Relaxed structures from a DFT study of B on N's site in GaAl7N8 (Cm)

They can include metastable forms and reference structures, such as a clean host or a free molecule. Learned potentials proposed many of the starting structures, and made any amorphous part.

A periodic cell (Al56BGa8N63, charge +4), relaxed in r2SCAN:
128
Lattice="-10.0192 -6.2314 0.0014 10.0192 -6.2314 -0.0014 -0.0004 -6.2314 10.7936" pbc="T T T"
N -6.923 -6.23 0
N -1.955 -6.245 0.01
N 3.091 -6.221 0
N 8.063 -6.215 0.001
N -1.906 -3.113 0.006
Al -2.542 -10.896 0.906
Al 2.86 -10.895 0.908
Al -7.499 -7.788 0.916
N -4.414 -7.76 0.926
Al -2.547 -7.787 0.917
Al 2.654 -7.765 0.91
Al 7.499 -7.799 0.923
N 5.616 -7.737 0.919
N -4.433 -4.706 0.919
Al -2.522 -4.661 0.918
N 0.611 -4.657 0.939
Al 2.516 -4.664 0.915
N 5.61 -4.697 0.921
N 0.614 -1.582 0.93
N 0.665 -8.052 1.076
B 0.784 -9.332 1.802
Al -5.021 -10.895 2.706
N -1.926 -10.9 2.698
N 3.142 -10.907 2.718
N -6.916 -7.779 2.697
Al -5.022 -7.785 2.709
N -1.932 -7.771 2.71
N 3.141 -7.762 2.707
Al 5.045 -7.764 2.713
N 8.113 -7.781 2.701
Al 10.004 -7.804 2.711
Al -4.952 -4.676 2.733
N -1.915 -4.663 2.703
N 3.105 -4.663 2.698
Al -0.016 -4.631 2.721
Al -0.115 -11.005 2.833
Al -0.113 -7.605 2.807
N 0.682 -9.326 3.275
Al -2.526 -12.478 3.617
N 0.61 -12.474 3.59
Al 2.524 -12.475 3.603
Al -7.497 -9.339 3.605
N -4.428 -9.34 3.598
Al -2.557 -9.332 3.598
Al 2.676 -9.326 3.607
N 5.598 -9.333 3.604
Al 7.506 -9.336 3.607
N -4.397 -6.235 3.573
Al -2.527 -6.202 3.624
N 0.607 -6.17 3.626
Al 2.523 -6.201 3.606
N 5.626 -6.211 3.566
N 0.623 -3.098 3.562
Ga -0.006 -15.572 5.398
N -1.893 -12.458 5.393
Al 0.002 -12.482 5.413
N 3.052 -12.459 5.394
Ga 5.004 -12.46 5.411
Ga -5.011 -12.448 5.407
N -6.913 -9.339 5.398
Al -5.015 -9.341 5.402
N -1.935 -9.341 5.373
N 3.104 -9.339 5.401
Al 5.034 -9.337 5.415
N 8.063 -9.34 5.397
N -1.898 -6.221 5.402
Al -0.001 -6.189 5.42
N 3.058 -6.219 5.398
Ga -0.043 -9.338 5.54
Al -2.505 -14.013 6.303
N 0.625 -13.986 6.318
Al 2.519 -14.022 6.301
Al -7.5 -10.888 6.303
N -4.386 -10.859 6.318
Al -2.508 -10.916 6.302
N 0.628 -10.935 6.296
Al 2.533 -10.903 6.302
N 5.62 -10.868 6.323
Al 7.51 -10.897 6.302
N -4.389 -7.82 6.317
Al -2.512 -7.766 6.302
Al 2.537 -7.773 6.302
N 5.625 -7.808 6.322
N 0.631 -7.743 6.294
N 0.624 -4.689 6.329
N -1.894 -14.021 8.101
Al -0.005 -14.017 8.068
N 3.116 -14.02 8.097
N -6.898 -10.895 8.1
Al -4.997 -10.897 8.09
N -1.882 -10.911 8.093
Al 0.008 -10.907 8.093
N 3.101 -10.898 8.097
Al 5 -10.898 8.094
N 8.12 -10.9 8.1
Al -5.003 -7.786 8.089
N -1.882 -7.774 8.094
Al 0.007 -7.795 8.077
N 3.104 -7.785 8.099
Al 5.005 -7.785 8.092
Al -0.013 -4.668 8.073
N -4.366 -9.34 8.942
Al -2.537 -15.576 8.96
N 0.612 -15.585 8.979
Al 2.526 -15.575 8.967
Al -7.473 -12.451 8.978
N -4.415 -12.459 8.992
Al -2.521 -12.466 8.97
N 0.631 -12.483 8.966
Al 2.54 -12.462 8.982
N 5.596 -12.457 8.994
Al 7.482 -12.451 8.958
Al -2.475 -9.344 8.98
N 0.587 -9.344 8.992
Al 2.501 -9.342 8.986
N 5.61 -9.341 8.957
N 0.638 -6.213 8.951
Al -0.12 -15.516 10.63
Ga -0.097 -6.459 10.649
Ga -0.055 -12.339 10.722
N -1.936 -15.577 10.789
N 3.08 -15.561 10.78
Al -4.984 -12.484 10.775
Al 5.011 -12.442 10.783
Al -0.002 -9.366 10.79
Ga -4.944 -9.32 10.76
N 3.031 -9.34 10.791
Ga 4.983 -9.346 10.785

A periodic cell (Al28BGa4N31, charge +4), relaxed in r2SCAN:
64
Lattice="-5.0094 -6.2314 -5.3961 5.0094 -6.2314 5.3961 -5.0098 -6.2314 5.3975" pbc="T T T"
B -4.264 -6.361 -3.613
Al -5.176 -7.998 -2.575
N -4.377 -6.259 -2.14
N -4.381 -9.396 -1.791
Al -2.492 -9.35 -1.827
Al -2.368 -6.222 -1.809
N -1.999 -12.413 -0.009
N -7.009 -9.337 0.002
Ga -5.017 -9.327 0.024
N -1.92 -9.322 0.004
N -1.982 -6.2 -0.006
Ga -0.018 -6.148 0.007
N -1.882 -3.058 0.009
Al -7.164 -10.91 0.915
N -4.448 -10.914 0.939
Al -2.557 -10.862 0.901
N 0.607 -7.773 0.919
N -4.408 -7.734 0.909
Al -2.521 -7.748 0.92
Al -2.494 -4.626 0.902
N 0.612 -4.574 0.934
N 0.639 -1.396 1.072
N -6.876 -14.013 2.704
Al -4.98 -13.979 2.669
N -1.972 -14.028 2.717
N -6.888 -10.876 2.726
Al -4.971 -10.858 2.742
N -1.946 -10.868 2.693
Al -5.026 -7.752 2.702
N -1.91 -7.765 2.694
Al -0.019 -7.755 2.695
Al -0.015 -4.692 2.706
N -1.908 -4.646 2.697
Al -0.129 -10.789 2.801
N 0.636 -9.322 3.524
N -4.442 -15.565 3.574
Al -2.564 -15.603 3.6
N -4.409 -12.434 3.572
Al -2.533 -12.447 3.599
N -4.425 -9.28 3.621
Al -2.54 -9.286 3.593
Al 2.539 -9.299 3.593
N -4.38 -6.173 3.552
Al -2.477 -6.205 3.581
N 0.587 -6.226 3.583
Al 2.473 -6.207 3.551
Al -5.124 -15.276 5.237
N -1.891 -12.444 5.367
Al -5.013 -9.317 5.39
N -1.968 -9.33 5.378
Ga -0.007 -9.318 5.379
N -1.877 -6.231 5.384
Al 0.049 -6.221 5.368
Al -0.034 -12.442 5.492
Al -2.508 -13.994 6.304
Al -2.506 -10.883 6.292
N 0.618 -10.907 6.268
Al -2.344 -7.785 6.298
Al 2.483 -7.768 6.295
N 0.605 -7.742 6.293
Al -0.02 -10.87 8.05
N -1.9 -13.985 8.085
N -1.902 -10.892 8.076
Ga -0.121 -12.305 10.652

A periodic cell (Al56BGa8N63, charge +3, atomic moments summing to 0.7 μB), relaxed in r2SCAN:
128
Lattice="-10.0192 -6.2314 0.0014 10.0192 -6.2314 -0.0014 -0.0004 -6.2314 10.7936" pbc="T T T"
N -1.943 -9.327 0.018
N -1.924 -3.085 0.006
N 8.041 -6.143 0.059
Ga -0.223 -11.814 0.567
N 0.712 -1.419 0.719
Al 3.039 -10.915 0.882
N -4.444 -7.772 0.922
Al -2.532 -7.771 0.933
N 0.585 -7.8 0.928
Al 2.485 -7.78 0.906
Al 7.513 -7.752 0.908
N 5.623 -7.737 0.92
N -4.598 -4.72 0.891
Al 2.489 -4.7 0.899
N 5.557 -4.692 0.937
Al -2.54 -4.642 0.901
N 0.588 -4.595 0.905
Al -2.619 -10.842 0.962
Al -7.412 -7.899 0.959
Al 0.017 -13.979 2.677
N 3.113 -10.921 2.702
N -6.908 -7.781 2.714
Al -5.008 -7.784 2.729
N -1.925 -7.781 2.708
Al -0.028 -7.767 2.713
N 3.093 -7.792 2.686
Al 4.992 -7.783 2.697
N 8.15 -7.769 2.678
N -1.937 -4.659 2.678
Al -0.021 -4.654 2.684
N 3.084 -4.676 2.694
Al 4.977 -4.672 2.721
N -1.981 -10.871 2.755
Al 5.037 -10.905 2.764
Al -0.117 -10.862 2.899
N 5.615 -6.236 3.549
N 0.619 -3.083 3.512
Al -2.525 -12.47 3.615
Al 2.496 -12.46 3.604
N 0.594 -12.444 3.594
Al -7.504 -9.356 3.602
N -4.445 -9.338 3.604
Al -2.56 -9.306 3.637
N 0.616 -9.321 3.561
Al 2.512 -9.344 3.583
N 5.615 -9.335 3.581
Al 7.52 -9.33 3.587
N -4.383 -6.233 3.569
Al -2.489 -6.217 3.614
N 0.575 -6.21 3.587
Al 2.483 -6.232 3.585
N -1.895 -12.466 5.394
Al 0.001 -12.479 5.419
N 3.056 -12.469 5.386
Ga 5.012 -12.463 5.412
N 3.117 -9.372 5.365
Al 5.028 -9.356 5.387
N 8.08 -9.357 5.383
N -6.916 -9.34 5.387
Al -5.011 -9.339 5.404
N -1.953 -9.329 5.412
Ga -0.009 -9.333 5.427
N -1.891 -6.228 5.403
Al 0.009 -6.229 5.397
N 3.055 -6.239 5.382
Ga 5.008 -6.238 5.386
Ga 0.004 -3.126 5.387
Al -2.485 -14.028 6.286
N 0.619 -14.005 6.317
Al 2.513 -14.025 6.298
Al -7.498 -10.895 6.262
N -4.383 -10.873 6.291
Al -2.496 -10.905 6.289
N 0.615 -10.942 6.308
Al 2.513 -10.912 6.291
N 5.643 -10.873 6.322
Al 7.541 -10.913 6.309
N -4.389 -7.818 6.326
Al -2.495 -7.768 6.321
N 0.633 -7.75 6.32
Al 2.525 -7.821 6.252
N 5.65 -7.83 6.285
N 0.632 -4.718 6.341
N 3.174 -7.864 8.03
Al 5.058 -7.846 8.043
N -1.899 -14.035 8.096
Al -0.003 -14.032 8.08
N 3.11 -14.029 8.095
Al 5.014 -14.006 8.09
N -6.859 -10.867 8.051
Al -4.965 -10.876 8.053
N -1.904 -10.907 8.092
Al -0.002 -10.927 8.081
N 3.114 -10.928 8.085
Al 5.014 -10.925 8.09
N 8.174 -10.932 8.117
N -1.862 -7.761 8.119
Al 0.026 -7.826 8.089
Al 0.049 -4.724 8.129
Al -7.314 -12.485 8.765
N -4.442 -12.478 8.947
N -4.365 -9.337 8.938
Al -2.486 -15.601 8.977
N 0.598 -15.611 9.018
Al 2.504 -15.579 8.967
Al -2.507 -12.467 8.956
N 0.6 -12.483 8.96
Al 2.505 -12.474 8.986
N 5.619 -12.466 9.01
Al 7.527 -12.453 9.02
N 0.601 -9.373 8.972
Al 2.504 -9.381 8.956
N 5.649 -9.371 8.951
Al -2.471 -9.332 8.976
N 0.82 -6.348 9.005
B -8.765 -12.799 10.444
Ga 5.031 -15.491 10.734
Al -0.082 -15.426 10.735
N -7.151 -12.53 10.705
Al -4.88 -12.526 10.726
Al -0.013 -9.319 10.739
N 3.037 -15.57 10.771
N 3.08 -12.476 10.789
Al 4.987 -12.451 10.791
N -2.033 -12.442 10.788
Ga -0.044 -12.415 10.78
N 3.047 -9.381 10.765
Ga 4.992 -9.372 10.761

A periodic cell (Al28BGa4N31, charge +4), relaxed in HSE06:
64
Lattice="-5.0094 -6.2314 -5.3961 5.0094 -6.2314 5.3961 -5.0098 -6.2314 5.3975" pbc="T T T"
Al -4.984 -7.721 -2.705
N -4.368 -9.282 -1.868
Al -2.487 -9.347 -1.777
N -4.422 -6.196 -1.78
Al -2.514 -6.208 -1.758
Ga -5.012 -9.191 -0.057
N -6.956 -9.332 0.008
N -1.979 -9.319 0.049
Al -0.094 -9.202 -0.028
N -1.942 -6.201 0.03
Ga 0.003 -6.192 0.048
N -1.901 -3.083 0.012
Al -0.015 -3.088 -0.008
N -2.294 -12.376 0.06
Ga -0.467 -11.866 0.346
N 0.66 -1.387 0.758
Al -6.857 -10.921 0.914
N -4.665 -10.9 0.941
Al -2.517 -7.726 0.94
Al -2.488 -4.643 0.911
N 0.632 -4.579 0.936
Al -2.718 -10.737 1.025
N 0.609 -7.826 0.954
N -4.399 -7.716 0.991
N -1.864 -13.997 2.709
N -6.908 -10.906 2.747
N -1.971 -10.869 2.737
N -1.897 -7.782 2.72
Al -0.005 -7.797 2.718
N -1.879 -4.605 2.702
Al 0.014 -4.612 2.695
N -6.885 -14.006 2.788
Al -4.992 -14.004 2.761
Al -5.012 -10.908 2.845
Al -5.036 -7.81 2.756
Al -0.097 -10.881 2.871
Al -2.327 -6.175 3.494
Al 2.483 -6.219 3.529
Al -2.501 -15.549 3.62
N -4.375 -12.467 3.611
Al -2.495 -12.466 3.645
N -4.41 -9.332 3.628
N 0.613 -9.345 3.58
Al 2.509 -9.336 3.607
N 0.561 -6.207 3.567
N -4.409 -15.579 3.658
Al -2.521 -9.302 3.656
N -4.34 -6.299 3.839
B -3.739 -6.706 5.14
N -1.901 -12.463 5.431
N -1.929 -9.354 5.438
Ga 0.011 -9.378 5.443
N -2.331 -6.272 5.398
Al 0.56 -6.256 5.392
Al -0.005 -12.44 5.454
Al -2.505 -14.017 6.327
Al -2.484 -10.914 6.329
N 0.632 -10.946 6.393
Al -2.34 -7.872 6.431
N 0.587 -7.791 6.37
Al 2.496 -7.843 6.366
N -1.904 -14.007 8.126
N -1.857 -10.907 8.143
Al 0.034 -10.893 8.163

A periodic cell (Al28BGa4N31, charge +3, net moment 1 μB), relaxed in HSE06:
64
Lattice="-5.0094 -6.2314 -5.3961 5.0094 -6.2314 5.3961 -5.0098 -6.2314 5.3975" pbc="T T T"
Al -5.027 -7.831 -2.704
N -4.391 -9.367 -1.858
Al -7.508 -9.372 -1.829
Al -2.514 -9.377 -1.843
N -4.404 -6.272 -1.815
Al -2.493 -6.286 -1.806
Al -2.357 -3.147 -1.803
Ga -0.077 -0.115 -0.059
Al -5.034 -12.461 0.014
N -6.966 -12.428 0.031
N -6.92 -9.352 -0.046
Ga -4.971 -9.365 -0.025
N -1.948 -9.38 -0.012
Al -5.012 -6.262 -0.008
N -1.942 -6.285 0.01
Ga -0.034 -6.203 -0.034
Al -0.004 -3.15 0.01
N -1.914 -3.141 0
N -4.417 -10.956 0.932
Al -2.536 -10.934 0.898
N -4.408 -7.774 0.915
Al -2.53 -7.819 0.911
Al -2.495 -4.699 0.899
N 0.615 -4.695 0.923
N 0.607 -1.602 0.917
Al -7.353 -10.842 0.963
N 0.64 -8.068 1.052
B 0.975 -9.339 1.821
N -6.908 -14.053 2.688
Al -5.021 -14.054 2.676
N -1.911 -14.049 2.682
N -6.856 -10.966 2.749
Al -4.966 -10.948 2.723
N -1.945 -10.935 2.701
Al -4.987 -7.813 2.699
N -1.968 -7.793 2.724
N -1.913 -4.695 2.688
Al -0.02 -4.676 2.701
Al -0.114 -11.049 2.753
Al -0.143 -7.666 2.783
N 0.651 -9.36 3.301
N -4.413 -15.622 3.571
N -4.386 -12.534 3.583
Al -2.504 -12.524 3.599
N -4.436 -9.374 3.611
Al -2.549 -9.366 3.598
N -4.407 -6.23 3.565
Al -2.528 -6.206 3.619
N 0.577 -6.22 3.617
Al 2.488 -6.244 3.572
Al -5.128 -15.609 5.251
N -1.912 -12.487 5.389
N -1.953 -9.358 5.375
N 3.026 -6.251 5.388
Ga -0.042 -9.369 5.454
Al -2.367 -14.044 6.295
N 0.616 -10.954 6.268
Al -2.499 -10.936 6.291
Al -2.508 -7.784 6.3
N 0.597 -7.781 6.279
Al 2.495 -7.824 6.296
N -1.874 -14.03 8.105
N -1.907 -10.933 8.079
Al -0.019 -10.938 8.06

A periodic cell (Al28BGa4N31, charge +2), relaxed in HSE06:
64
Lattice="-5.0094 -6.2314 -5.3961 5.0094 -6.2314 5.3961 -5.0098 -6.2314 5.3975" pbc="T T T"
Al -5.019 -7.835 -2.723
N -4.382 -9.372 -1.871
Al -7.506 -9.373 -1.838
Al -2.51 -9.383 -1.844
N -4.406 -6.27 -1.829
Al -2.489 -6.293 -1.804
Al -2.359 -3.17 -1.819
Al -0.111 -9.465 -0.117
N -6.887 -9.343 -0.081
Al -5.05 -12.45 0.021
Ga -0.064 -12.438 0.014
Ga -4.963 -9.37 -0.033
N -1.956 -9.379 -0.011
Al -5.011 -6.263 -0.019
N -1.941 -6.294 0.013
Ga -0.029 -6.229 -0.032
N -1.922 -3.15 -0.005
Al -0.008 -3.135 0
N -6.982 -12.395 0.052
N -4.407 -10.954 0.934
Al -2.531 -10.951 0.887
N -4.414 -7.776 0.916
Al -2.538 -7.822 0.914
Al -2.504 -4.706 0.893
N 0.605 -4.698 0.911
N 0.594 -1.591 0.898
Al -7.417 -10.765 1.014
N 0.621 -8.081 1.053
B 1.083 -9.317 1.852
N -6.908 -14.061 2.687
Al -5.02 -14.066 2.679
N -1.907 -14.051 2.666
Al -0.102 -11.068 2.656
Al -4.951 -10.962 2.725
N -1.947 -10.936 2.699
Al -4.987 -7.803 2.712
N -1.982 -7.79 2.73
N -1.914 -4.699 2.679
Al -0.02 -4.681 2.694
N -6.815 -10.995 2.778
Al -0.156 -7.685 2.775
N 0.628 -9.363 3.315
N -4.416 -15.631 3.578
N -4.372 -12.552 3.586
Al -2.495 -12.528 3.594
N -4.433 -9.379 3.604
Al -2.551 -9.37 3.598
Al 2.482 -6.257 3.574
N -4.419 -6.232 3.576
Al -2.546 -6.197 3.636
N 0.561 -6.23 3.611
N -1.912 -12.489 5.388
N -1.961 -9.354 5.377
Ga -0.043 -9.369 5.416
N 2.999 -6.271 5.372
Al -2.375 -14.066 6.284
N 0.605 -10.952 6.261
Al -2.507 -10.934 6.288
Al -2.525 -7.769 6.297
N 0.58 -7.787 6.275
Al 2.485 -7.824 6.278
N -1.874 -14.034 8.099
N -1.909 -10.941 8.075
Al -0.016 -10.949 8.061

A periodic cell (Al28BGa4N31, charge +1, net moment 3 μB), relaxed in HSE06:
64
Lattice="-5.0094 -6.2314 -5.3961 5.0094 -6.2314 5.3961 -5.0098 -6.2314 5.3975" pbc="T T T"
Al -5.013 -7.782 -2.697
N -4.388 -9.342 -1.857
Al -2.502 -9.343 -1.829
N -4.415 -6.245 -1.761
Al -2.509 -6.229 -1.801
Al -2.483 -3.113 -1.796
N -6.927 -9.332 -0.015
Ga -4.966 -9.329 -0.022
N -1.934 -9.324 -0.016
Al -5.01 -6.239 0.038
N -1.955 -6.225 -0.001
Ga -0.01 -6.198 0.002
N -1.902 -3.117 0.003
Al -0.002 -3.135 0.003
Al -7.228 -10.914 0.904
N -4.397 -10.933 0.918
Al -2.482 -10.895 0.903
B 0.63 -10.909 0.899
N -4.388 -7.762 0.926
Al -2.506 -7.773 0.915
N 0.619 -7.795 0.914
Al -2.501 -4.666 0.907
N 0.624 -4.638 0.923
N 0.622 -1.611 0.92
N -6.912 -14.007 2.698
Al -5.014 -13.993 2.675
N -1.899 -14.02 2.701
N -6.869 -10.906 2.728
Al -4.964 -10.902 2.72
N -1.935 -10.898 2.724
Al -5.016 -7.808 2.684
N -1.898 -7.792 2.7
Al -0.002 -7.793 2.695
N -1.904 -4.667 2.703
Al -0.003 -4.671 2.694
Al -0.075 -10.906 2.905
N -4.382 -6.247 3.529
N -4.415 -15.552 3.561
Al -2.506 -15.577 3.587
N -4.386 -12.466 3.568
Al -2.498 -12.481 3.612
N -4.416 -9.339 3.606
Al -2.523 -9.324 3.607
N 0.624 -9.334 3.588
Al -2.479 -6.229 3.59
N 0.594 -6.232 3.574
Al 2.486 -6.229 3.564
Al -5.082 -15.406 5.289
Ga -5.079 -6.379 5.304
N -1.902 -12.462 5.404
N -1.953 -9.342 5.4
Ga -0.007 -9.334 5.431
N -1.855 -6.253 5.378
Al 0.053 -6.243 5.373
N 3.021 -6.241 5.38
Al -2.492 -14.018 6.299
Al -2.493 -10.906 6.301
N 0.615 -10.933 6.322
Al -2.491 -7.779 6.299
Al 2.509 -7.807 6.308
N 0.627 -7.749 6.315
N -1.905 -14.022 8.094
N -1.897 -10.905 8.098
Al -0.001 -10.902 8.096

A periodic cell (Al28BGa4N31, net moment 2 μB), relaxed in HSE06:
64
Lattice="-5.0094 -6.2314 -5.3961 5.0094 -6.2314 5.3961 -5.0098 -6.2314 5.3975" pbc="T T T"
Al -5.004 -7.77 -2.711
N -4.39 -9.341 -1.861
Al -2.503 -9.343 -1.825
N -4.403 -6.243 -1.757
Al -2.499 -6.227 -1.788
Al -2.474 -3.11 -1.782
N -6.934 -9.336 -0.008
Ga -4.978 -9.345 -0.021
N -1.935 -9.327 -0.019
Al -5.006 -6.24 0.027
N -1.95 -6.23 0.013
Ga -0.003 -6.21 -0.001
N -1.897 -3.118 0.016
B 0.589 -10.962 0.899
N -4.379 -10.93 0.921
Al -2.459 -10.913 0.896
N -4.391 -7.771 0.91
Al -2.506 -7.785 0.914
N 0.611 -7.806 0.91
Al -2.503 -4.668 0.91
N 0.618 -4.639 0.918
N 0.606 -1.592 0.902
Al -7.344 -10.895 0.959
N -6.913 -14.005 2.699
Al -5.011 -13.996 2.687
N -1.892 -14.017 2.701
Al -4.955 -10.905 2.718
N -1.895 -10.896 2.72
Al -5.01 -7.815 2.672
N -1.891 -7.796 2.702
Al 0.004 -7.794 2.698
N -1.905 -4.667 2.703
Al -0.008 -4.667 2.69
N -6.841 -10.905 2.761
Al 0.013 -10.874 2.859
N -4.379 -6.268 3.477
N -4.412 -15.558 3.557
Al -2.504 -15.575 3.591
N -4.369 -12.467 3.57
Al -2.477 -12.468 3.605
N -4.403 -9.342 3.602
Al -2.508 -9.333 3.602
N 0.638 -9.305 3.628
Al -2.486 -6.23 3.597
N 0.581 -6.223 3.573
Al 2.473 -6.238 3.561
Al -5.066 -15.475 5.306
N -1.9 -12.461 5.407
Al -5.005 -9.351 5.397
N -1.959 -9.338 5.406
Ga -0.013 -9.327 5.438
N 2.978 -6.268 5.358
N -1.87 -6.23 5.396
Al 0.042 -6.231 5.387
Al -2.501 -14.023 6.296
Al -2.499 -10.904 6.302
N 0.613 -10.931 6.314
Al -2.511 -7.765 6.297
Al 2.5 -7.804 6.306
N 0.612 -7.747 6.328
N -1.903 -14.027 8.087
N -1.897 -10.907 8.098
Al 0.006 -10.912 8.091
Ga -0.084 -12.521 10.668

A periodic cell (Al28BGa4N31, charge -2), relaxed in HSE06:
64
Lattice="-5.0094 -6.2314 -5.3961 5.0094 -6.2314 5.3961 -5.0098 -6.2314 5.3975" pbc="T T T"
Al -4.998 -7.762 -2.713
N -4.388 -9.347 -1.872
Al -2.502 -9.325 -1.824
Al -2.52 -6.203 -1.815
Al -2.489 -3.135 -1.807
N -4.417 -6.256 -1.721
Ga -4.954 -9.359 -0.013
N -6.886 -9.327 -0.02
N -1.958 -9.267 -0.049
Al -5.013 -6.243 0.041
N -1.963 -6.211 0.002
Ga -0.015 -6.21 -0.01
N -1.909 -3.13 0.008
Al -0.004 -3.131 -0.004
Al -7.515 -10.907 0.9
N -4.302 -10.93 0.91
Al -2.3 -10.896 0.899
B 0.529 -10.897 0.91
N -4.396 -7.767 0.931
Al -2.514 -7.774 0.903
N 0.615 -7.757 0.9
Al -2.519 -4.666 0.912
N 0.615 -4.644 0.912
N 0.617 -1.659 0.91
N -6.919 -13.992 2.687
Al -5.018 -13.993 2.683
N -1.892 -14.014 2.698
N -6.829 -10.903 2.724
Al -4.945 -10.903 2.68
Al -5.016 -7.808 2.69
N -1.89 -7.799 2.696
Al 0.011 -7.816 2.683
N -1.905 -4.666 2.7
Al -0.003 -4.67 2.687
N -1.956 -10.9 2.788
Al -0.024 -10.905 2.761
N -4.411 -15.526 3.539
N -4.375 -6.277 3.495
Al -2.51 -15.571 3.606
N -4.384 -12.466 3.565
Al -2.493 -12.469 3.617
N -4.414 -9.341 3.603
Al -2.518 -9.336 3.612
N 0.627 -9.326 3.632
Al -2.485 -6.234 3.607
N 0.591 -6.229 3.559
Al 2.486 -6.245 3.573
N 2.988 -6.294 5.349
Al -5.031 -15.533 5.368
N -1.907 -12.465 5.421
N -1.958 -9.339 5.415
Ga -0.012 -9.332 5.432
Ga -5.023 -6.251 5.382
N -1.824 -6.248 5.376
Al 0.069 -6.218 5.386
Al -2.506 -14.042 6.291
Al -2.501 -10.905 6.308
N 0.601 -10.933 6.339
Al -2.512 -7.753 6.288
Al 2.502 -7.801 6.299
N 0.617 -7.749 6.326
N -1.909 -14.034 8.085
N -1.897 -10.905 8.104
Al 0.014 -10.906 8.139

A periodic cell (Al28BGa4N31, charge -1, net moment 1 μB), relaxed in HSE06:
64
Lattice="-5.0094 -6.2314 -5.3961 5.0094 -6.2314 5.3961 -5.0098 -6.2314 5.3975" pbc="T T T"
Al -5.004 -7.758 -2.718
N -4.392 -9.334 -1.871
Al -2.507 -9.331 -1.829
N -4.424 -6.214 -1.773
Al -2.515 -6.205 -1.811
Al -2.479 -3.128 -1.8
Ga -4.967 -9.356 -0.021
N -6.907 -9.348 -0.007
N -1.975 -9.294 -0.032
Al -0.085 -9.281 -0.003
N -1.965 -6.219 0.002
Ga -0.015 -6.213 -0.006
N -1.901 -3.126 0.01
Al -7.408 -10.945 0.925
N -4.339 -10.934 0.914
Al -2.393 -10.907 0.897
B 0.609 -10.936 0.901
N -4.404 -7.763 0.907
Al -2.525 -7.772 0.907
N 0.608 -7.781 0.91
Al -2.514 -4.666 0.911
N 0.613 -4.643 0.914
N 0.61 -1.621 0.901
N -6.917 -13.997 2.693
Al -5.014 -14.005 2.707
N -1.895 -14.022 2.706
N -6.817 -10.907 2.745
Al -4.941 -10.908 2.7
Al -5.015 -7.81 2.672
N -1.89 -7.797 2.693
Al 0.009 -7.792 2.696
N -1.905 -4.665 2.702
Al -0.004 -4.662 2.689
N -1.94 -10.895 2.756
Al -0.031 -10.829 2.783
N -4.371 -6.277 3.477
N -4.425 -15.559 3.597
Al -2.513 -15.579 3.614
N -4.375 -12.471 3.573
Al -2.486 -12.47 3.613
N -4.41 -9.337 3.599
Al -2.52 -9.331 3.608
N 0.632 -9.298 3.635
Al -2.477 -6.235 3.603
N 0.596 -6.219 3.563
Al 2.487 -6.243 3.569
Ga -5.03 -6.26 5.312
N -1.906 -12.468 5.415
Al -0.002 -12.461 5.415
Al -5.008 -9.355 5.393
N -1.959 -9.343 5.41
Ga -0.012 -9.325 5.439
N -1.805 -6.269 5.372
N 2.998 -6.281 5.357
Al 0.077 -6.237 5.388
Al -2.506 -14.045 6.292
Al -2.503 -10.908 6.304
N 0.603 -10.927 6.331
Al -2.508 -7.762 6.289
N 0.625 -7.758 6.348
Al 2.509 -7.805 6.305
N -1.906 -14.032 8.084
N -1.897 -10.906 8.099
Al 0.009 -10.912 8.12

A periodic cell (Al28BGa4N31, charge +4), relaxed in DD-RSH-CAM:
64
Lattice="-5.0094 -6.2314 -5.3961 5.0094 -6.2314 5.3961 -5.0098 -6.2314 5.3975" pbc="T T T"
Al -4.985 -7.718 -2.7
N -4.368 -9.281 -1.871
Al -2.49 -9.344 -1.779
N -4.423 -6.195 -1.774
Al -2.514 -6.207 -1.758
Ga -5.008 -9.194 -0.056
N -6.952 -9.334 0.009
N -1.983 -9.315 0.047
Al -0.1 -9.194 -0.033
N -1.944 -6.201 0.03
Ga 0.004 -6.19 0.049
N -1.901 -3.083 0.014
Al -0.016 -3.089 -0.009
N -2.302 -12.378 0.059
Ga -0.476 -11.885 0.334
N 0.662 -1.387 0.754
Al -6.859 -10.922 0.915
N -4.658 -10.903 0.941
Al -2.519 -7.724 0.941
Al -2.489 -4.644 0.912
N 0.632 -4.576 0.938
Al -2.711 -10.737 1.025
N 0.609 -7.828 0.953
N -4.4 -7.715 0.994
N -1.864 -13.997 2.709
N -6.901 -10.907 2.747
N -1.973 -10.868 2.741
N -1.895 -7.782 2.719
Al -0.004 -7.798 2.716
N -1.879 -4.607 2.703
Al 0.014 -4.611 2.695
N -6.885 -14.005 2.784
Al -4.992 -13.999 2.758
Al -5.009 -10.908 2.842
Al -5.036 -7.813 2.757
Al -0.102 -10.881 2.881
Al -2.325 -6.177 3.494
Al 2.481 -6.22 3.526
Al -2.501 -15.551 3.622
N -4.375 -12.466 3.609
Al -2.498 -12.466 3.646
N -4.411 -9.334 3.629
N 0.613 -9.347 3.58
Al 2.509 -9.338 3.607
N 0.563 -6.208 3.566
N -4.41 -15.573 3.656
Al -2.522 -9.301 3.657
N -4.337 -6.302 3.84
B -3.731 -6.712 5.136
N -1.902 -12.463 5.433
N -1.929 -9.354 5.439
Ga 0.014 -9.374 5.445
N -2.331 -6.275 5.396
Al 0.573 -6.255 5.39
Al -0.006 -12.44 5.461
Al -2.505 -14.02 6.326
Al -2.486 -10.912 6.329
N 0.632 -10.946 6.397
Al -2.341 -7.873 6.43
N 0.59 -7.786 6.37
Al 2.493 -7.845 6.368
N -1.904 -14.008 8.126
N -1.858 -10.907 8.144
Al 0.032 -10.886 8.164
